Relaxed structures: Cu(001) on V2C(110) (ζ-Fe2N structure)

The metal film is strained to fit the substrate, and the learned potential PET-MAD placed it. DFT then relaxed the substrate's upper half and the film's two nearest planes, with the rest of the film rigid.

The interface (12 C, 24 Cu and 24 V atoms), relaxed in r2SCAN+rVV10:
60
Lattice="0 4.994 0 -7.2856 0 0 0 0 27.8304" pbc="T T F"
V -6.988 0.359 5.5
V -3.346 2.138 5.5
C -6.268 3.677 5.989
C -2.626 3.813 5.989
V -0.82 2.959 6.362
V -4.463 4.532 6.363
V -1.968 0.386 7.074
C -3.784 1.248 7.144
C -0.141 1.249 7.144
V -5.611 2.11 7.074
V -3.015 2.918 7.968
V -6.658 4.572 7.967
V -4.155 0.382 8.883
V -0.512 2.115 8.883
V -5.213 2.876 9.702
V -1.571 4.615 9.702
C -7.048 3.745 9.756
C -3.406 3.745 9.756
C -0.907 1.226 10.65
V -6.367 0.375 10.705
C -4.545 1.261 10.653
V -2.727 2.123 10.694
V -0.152 2.854 11.509
V -3.781 4.631 11.543
V -1.405 0.348 12.399
V -4.978 2.148 12.413
C -0.617 3.709 13.223
C -4.21 3.788 13.303
V -6.039 4.639 13.252
V -2.423 2.793 13.353
V -7.247 2.06 14.113
C -5.4 1.249 14.229
C -1.741 1.163 14.284
V -3.608 0.37 14.409
V -0.845 4.546 14.929
V -4.697 2.899 14.969
Cu -6.161 0.658 16.028
Cu -1.695 1.5 16.309
Cu -6.779 3.097 16.476
Cu -2.345 3.788 16.549
Cu -4.13 1.729 16.998
Cu -4.521 4.265 17.015
Cu -0.543 4.814 17.982
Cu -0.742 2.334 18.419
Cu -2.868 0.464 18.57
Cu -5.619 0.565 18.647
Cu -5.63 3.002 18.669
Cu -3.084 2.982 18.716
Cu -6.753 1.709 20.451
Cu -4.324 1.709 20.451
Cu -1.896 1.709 20.451
Cu -6.753 4.206 20.451
Cu -4.324 4.206 20.451
Cu -1.896 4.206 20.451
Cu -5.538 0.46 22.232
Cu -3.11 0.46 22.232
Cu -0.681 0.46 22.232
Cu -5.538 2.957 22.232
Cu -3.11 2.957 22.232
Cu -0.681 2.957 22.232

The strained film alone (24 Cu atoms), relaxed in r2SCAN+rVV10:
24
Lattice="0 4.994 0 -7.2856 0 0 0 0 27.8304" pbc="T T F"
Cu -6.747 1.681 16.81
Cu -1.884 1.691 16.813
Cu -4.324 1.766 16.809
Cu -6.756 4.181 16.811
Cu -1.897 4.191 16.811
Cu -4.328 4.264 16.8
Cu -0.68 0.439 18.607
Cu -5.533 0.469 18.6
Cu -3.106 0.47 18.603
Cu -0.684 2.937 18.602
Cu -5.541 2.966 18.609
Cu -3.114 2.968 18.598
Cu -6.753 1.709 20.451
Cu -4.324 1.709 20.451
Cu -1.896 1.709 20.451
Cu -6.753 4.206 20.451
Cu -4.324 4.206 20.451
Cu -1.896 4.206 20.451
Cu -5.538 0.46 22.232
Cu -3.11 0.46 22.232
Cu -0.681 0.46 22.232
Cu -5.538 2.957 22.232
Cu -3.11 2.957 22.232
Cu -0.681 2.957 22.232

The substrate's slab alone (12 C and 24 V atoms), relaxed in r2SCAN+rVV10:
36
Lattice="0 4.994 0 -7.2856 0 0 0 0 27.8304" pbc="T T F"
V -6.988 0.359 5.5
V -3.346 2.138 5.5
C -6.268 3.677 5.989
C -2.626 3.813 5.989
V -0.82 2.959 6.362
V -4.463 4.532 6.363
V -1.968 0.386 7.074
C -3.784 1.248 7.144
C -0.141 1.249 7.144
V -5.611 2.11 7.074
V -3.015 2.918 7.968
V -6.658 4.572 7.967
V -4.155 0.382 8.883
V -0.512 2.115 8.883
V -5.213 2.876 9.702
V -1.571 4.615 9.702
C -7.048 3.745 9.756
C -3.406 3.745 9.756
C -0.908 1.237 10.649
C -4.551 1.26 10.649
V -6.373 0.376 10.709
V -2.731 2.121 10.709
V -0.151 2.873 11.519
V -3.794 4.617 11.519
V -1.292 0.417 12.439
V -4.934 2.079 12.439
V -2.34 2.884 13.331
C -4.166 3.749 13.258
C -0.523 3.741 13.258
V -5.983 4.606 13.331
V -3.48 0.464 14.038
V -7.123 2.032 14.037
C -5.318 1.18 14.415
C -1.675 1.316 14.415
V -4.598 2.855 14.903
V -0.954 4.636 14.902

The strained film alone (24 Cu atoms), relaxed in r2SCAN+rVV10:
24
Lattice="0 4.994 0 -7.2856 0 0 0 0 27.8304" pbc="T T F"
Cu -6.436 1.823 17.003
Cu -4.008 1.823 17.003
Cu -1.579 1.823 17.003
Cu -6.436 4.321 17.003
Cu -4.008 4.321 17.003
Cu -1.579 4.321 17.003
Cu -5.223 0.575 18.794
Cu -2.794 0.575 18.794
Cu -0.366 0.575 18.794
Cu -5.223 3.072 18.794
Cu -2.794 3.072 18.794
Cu -0.366 3.072 18.794
Cu -6.438 1.825 20.65
Cu -4.01 1.825 20.65
Cu -1.581 1.825 20.65
Cu -6.438 4.322 20.65
Cu -4.01 4.322 20.65
Cu -1.581 4.322 20.65
Cu -5.224 0.576 22.43
Cu -2.795 0.576 22.43
Cu -0.367 0.576 22.43
Cu -5.224 3.073 22.43
Cu -2.795 3.073 22.43
Cu -0.367 3.073 22.43
